Relaxed surfaces of PdBi (P63/mmc)

Miller indices refer to the conventional cell with roughly a = 4.3 Å, c = 5.7 Å. A slab's termination, or an adsorbate's site, needn't be the most stable one. Unless it was free, the lattice is the bulk crystal's, which may come from another functional.

A (11-22) slab with H added as an adsorbate (10 Bi, 1 H and 10 Pd atoms), relaxed in r2SCAN with the first 11 atoms held:
21
Lattice="7.1568 0 0 0 7.3863 0 0 0 23.0219" pbc="T T F"
Bi 1.478 4.818 6.763
Bi 4.496 6.224 6.843
Pd 5.704 3.854 7.623
Pd 2.251 0.112 7.775
Pd 6.898 6.293 8.154
Bi 7.014 1.539 8.421
Bi 3.423 2.606 8.499
Pd 1.037 3.839 9.432
Pd 4.596 0.176 9.514
Bi 5.77 4.918 10.261
Bi 2.191 6.312 10.261
Pd 6.908 0.189 11.034
Pd 3.364 3.843 11.111
Bi 0.922 2.587 12.006
Bi 4.449 1.521 12.142
Pd 4.6 6.269 12.326
Pd 2.049 0.037 12.778
Pd 5.732 3.811 13.077
Bi 2.865 4.816 13.763
Bi 6.919 6.254 13.752
H 6.581 3.083 14.186

A (11-22) slab with H added as an adsorbate (10 Bi, 1 H and 10 Pd atoms), relaxed in r2SCAN with the first 11 atoms held:
21
Lattice="7.1568 0 0 0 7.3863 0 0 0 23.0219" pbc="T T F"
Bi 1.478 4.818 6.763
Bi 4.496 6.224 6.843
Pd 5.704 3.854 7.623
Pd 2.251 0.112 7.775
Pd 6.898 6.293 8.154
Bi 7.014 1.539 8.421
Bi 3.423 2.606 8.499
Pd 1.037 3.839 9.432
Pd 4.596 0.176 9.514
Bi 5.77 4.918 10.261
Bi 2.191 6.312 10.261
Pd 6.946 0.039 11.116
Pd 3.347 3.826 11.066
Bi 4.664 1.553 11.963
Bi 0.91 2.635 11.986
Pd 2.211 0.282 12.715
Pd 4.663 6.376 12.794
Pd 5.789 3.883 12.927
Bi 0.11 6.1 13.675
Bi 3.085 4.439 13.797
H 3.479 7.101 13.784

A (11-22) slab with CO added as an adsorbate (10 Bi, 1 C, 1 O and 10 Pd atoms), relaxed in r2SCAN with the first 11 atoms held:
22
Lattice="7.1568 0 0 0 7.3863 0 0 0 23.0219" pbc="T T F"
Bi 1.478 4.818 6.763
Bi 4.496 6.224 6.843
Pd 5.704 3.854 7.623
Pd 2.251 0.112 7.775
Pd 6.898 6.293 8.154
Bi 7.014 1.539 8.421
Bi 3.423 2.606 8.499
Pd 1.037 3.839 9.432
Pd 4.596 0.176 9.514
Bi 5.77 4.918 10.261
Bi 2.191 6.312 10.261
Pd 6.919 0.204 11.014
Pd 3.35 3.866 11.146
Bi 4.454 1.52 12.028
Bi 0.891 2.662 11.997
Pd 4.606 6.25 12.357
Pd 2.088 0.15 12.723
Pd 5.67 3.801 13.297
Bi 6.954 6.35 13.701
Bi 2.779 4.886 13.774
C 5.913 2.95 14.987
O 6.131 2.472 16.001

A (11-22) slab (10 Bi and 10 Pd atoms), relaxed in r2SCAN with the first 11 atoms held:
20
Lattice="7.1568 0 0 0 7.3863 0 0 0 23.0219" pbc="T T F"
Bi 1.478 4.818 6.763
Bi 4.496 6.224 6.843
Pd 5.704 3.854 7.623
Pd 2.251 0.112 7.775
Pd 6.898 6.293 8.154
Bi 7.014 1.539 8.421
Bi 3.423 2.606 8.499
Pd 1.037 3.839 9.432
Pd 4.596 0.176 9.514
Bi 5.77 4.918 10.261
Bi 2.191 6.312 10.261
Pd 6.945 0.178 11.006
Pd 3.346 3.839 11.091
Bi 0.958 2.614 12.03
Bi 4.525 1.544 12.107
Pd 4.647 6.299 12.366
Pd 2.13 0.107 12.746
Pd 5.83 3.863 12.911
Bi 7.045 6.226 13.682
Bi 2.925 4.813 13.763
